Relaxed structures from a DFT study of CH3NH adsorbed on Si-terminated hexagonal MoSi2(10-11)

They can include metastable forms and reference structures, such as a clean host or a free molecule. Learned potentials proposed many of the starting structures, and made any amorphous part.

A slab (CH4Mo18NSi42), relaxed in rev-vdW-DF2 with the first 27 atoms held:
66
Lattice="10.3614 0 0 -1.1248 10.3002 0 0 0 22.5" pbc="T T F"
Si 4.466 0.665 6
Si 9.451 2.389 6.018
Si 7.545 4.098 6
Si 2.169 5.822 6.018
Si 0.262 7.532 6
Si 5.248 9.255 6.018
Si 1.502 1.751 6.596
Si 4.58 5.184 6.596
Si 7.659 8.617 6.596
Si 7.383 1.099 7.139
Mo 5.476 2.832 7.148
Si 0.1 4.532 7.139
Mo 8.555 6.265 7.148
Si 3.179 7.965 7.139
Mo 1.273 9.699 7.148
Mo 9.818 0.487 7.717
Mo 2.536 3.92 7.717
Mo 5.614 7.354 7.717
Si 3.408 1.566 8.296
Mo 8.417 3.292 8.287
Si 6.487 4.999 8.296
Mo 1.134 6.726 8.287
Si -0.796 8.433 8.296
Mo 4.213 10.159 8.287
Si 0.491 2.657 8.839
Si 3.57 6.09 8.839
Si 6.649 9.524 8.839
Si 1.389 0.37 9.37
Si 6.371 2.107 9.417
Si 4.473 3.805 9.372
Si 9.436 5.543 9.439
Si 7.55 7.237 9.385
Si 2.155 8.964 9.426
Si 8.772 1.48 10.083
Si 1.474 4.911 10.061
Si 4.558 8.345 10.078
Mo 2.341 2.558 10.483
Mo 5.442 5.989 10.498
Mo 8.5 9.42 10.476
Si 4.265 0.825 10.569
Si 7.35 4.268 10.597
Si 0.065 7.698 10.595
Mo 6.696 0.205 11.169
Mo 9.786 3.612 11.17
Mo 2.502 7.053 11.163
Mo 5.246 3.033 11.613
Mo 1.055 9.92 11.606
Mo 8.363 6.509 11.66
Si 0.32 1.275 11.834
Si 3.314 4.685 11.82
Si 6.453 8.159 11.811
Si 7.672 2.383 12.223
Si 0.408 5.82 12.224
Si 3.447 9.29 12.239
Si 8.757 0.017 12.826
Si 3.217 1.718 12.822
Si 4.505 6.955 12.827
Si 9.397 8.652 12.825
Si 1.476 3.434 12.859
Si 5.821 5.037 12.922
N 7.462 5.57 13.565
H 8.039 4.718 13.652
H 6.983 7.249 14.767
C 7.506 6.29 14.862
H 8.553 6.489 15.132
H 7.028 5.698 15.661

A slab (CH4Mo18NSi42), relaxed in rev-vdW-DF2 with the first 27 atoms held:
66
Lattice="10.3614 0 0 -1.1248 10.3002 0 0 0 22.5" pbc="T T F"
Si 4.466 0.665 6
Si 9.451 2.389 6.018
Si 7.545 4.098 6
Si 2.169 5.822 6.018
Si 0.262 7.532 6
Si 5.248 9.255 6.018
Si 1.502 1.751 6.596
Si 4.58 5.184 6.596
Si 7.659 8.617 6.596
Si 7.383 1.099 7.139
Mo 5.476 2.832 7.148
Si 0.1 4.532 7.139
Mo 8.555 6.265 7.148
Si 3.179 7.965 7.139
Mo 1.273 9.699 7.148
Mo 9.818 0.487 7.717
Mo 2.536 3.92 7.717
Mo 5.614 7.354 7.717
Si 3.408 1.566 8.296
Mo 8.417 3.292 8.287
Si 6.487 4.999 8.296
Mo 1.134 6.726 8.287
Si -0.796 8.433 8.296
Mo 4.213 10.159 8.287
Si 0.491 2.657 8.839
Si 3.57 6.09 8.839
Si 6.649 9.524 8.839
Si 1.389 0.37 9.37
Si 6.372 2.107 9.417
Si 4.473 3.805 9.376
Si 9.437 5.543 9.439
Si 7.55 7.236 9.386
Si 2.154 8.966 9.424
Si 8.774 1.474 10.072
Si 1.476 4.91 10.058
Si 4.553 8.342 10.073
Mo 2.345 2.558 10.484
Mo 5.443 5.988 10.505
Mo 8.5 9.418 10.478
Si 4.265 0.825 10.569
Si 7.354 4.274 10.603
Si 0.061 7.697 10.597
Mo 6.692 0.2 11.164
Mo 9.79 3.605 11.161
Mo 2.496 7.055 11.156
Mo 5.252 3.035 11.62
Mo 1.055 9.92 11.607
Mo 8.364 6.505 11.663
Si 0.319 1.273 11.829
Si 3.318 4.691 11.825
Si 6.444 8.161 11.792
Si 7.673 2.372 12.195
Si 0.41 5.811 12.218
Si 3.446 9.287 12.236
Si 8.745 0.009 12.826
Si 3.218 1.715 12.823
Si 4.475 6.946 12.835
Si 9.397 8.651 12.832
Si 1.48 3.431 12.858
Si 5.828 5.036 12.928
N 7.39 5.722 13.63
H 7.133 6.619 14.06
H 8.528 4.023 14.202
C 8.15 4.954 14.643
H 9.014 5.551 14.973
H 7.52 4.709 15.514

A slab (CH4Mo18NSi42), relaxed in rev-vdW-DF2 with the first 27 atoms held:
66
Lattice="10.3614 0 0 -1.1248 10.3002 0 0 0 22.5" pbc="T T F"
Si 4.466 0.665 6
Si 9.451 2.389 6.018
Si 7.545 4.098 6
Si 2.169 5.822 6.018
Si 0.262 7.532 6
Si 5.248 9.255 6.018
Si 1.502 1.751 6.596
Si 4.58 5.184 6.596
Si 7.659 8.617 6.596
Si 7.383 1.099 7.139
Mo 5.476 2.832 7.148
Si 0.1 4.532 7.139
Mo 8.555 6.265 7.148
Si 3.179 7.965 7.139
Mo 1.273 9.699 7.148
Mo 9.818 0.487 7.717
Mo 2.536 3.92 7.717
Mo 5.614 7.354 7.717
Si 3.408 1.566 8.296
Mo 8.417 3.292 8.287
Si 6.487 4.999 8.296
Mo 1.134 6.726 8.287
Si -0.796 8.433 8.296
Mo 4.213 10.159 8.287
Si 0.491 2.657 8.839
Si 3.57 6.09 8.839
Si 6.649 9.524 8.839
Si 1.39 0.372 9.376
Si 6.364 2.096 9.424
Si 4.472 3.805 9.375
Si 9.445 5.543 9.426
Si 7.543 7.238 9.38
Si 2.16 8.972 9.428
Si 8.774 1.477 10.084
Si 1.479 4.91 10.069
Si 4.564 8.35 10.078
Mo 2.346 2.557 10.48
Si 7.374 4.249 10.529
Mo 5.425 5.974 10.511
Mo 8.503 9.423 10.482
Si 4.277 0.843 10.584
Si 0.067 7.708 10.587
Mo 6.705 0.203 11.182
Mo 9.794 3.619 11.164
Mo 2.48 7.067 11.165
Mo 5.271 3.057 11.624
Mo 8.336 6.476 11.62
Mo 1.058 9.924 11.617
Si 0.311 1.273 11.844
Si 3.355 4.684 11.786
Si 6.491 8.152 11.859
Si 7.678 2.411 12.23
Si 0.374 5.837 12.225
Si 3.445 9.312 12.27
Si 4.518 7.033 12.685
Si 8.768 0.021 12.838
Si 3.22 1.748 12.823
Si 1.485 3.445 12.835
Si 6.436 5.093 12.792
Si 9.381 8.607 12.832
N 5.195 5.986 14.085
H 4.534 5.252 14.373
H 6.522 7.394 14.924
C 5.776 6.665 15.268
H 4.994 7.187 15.838
H 6.274 5.924 15.91
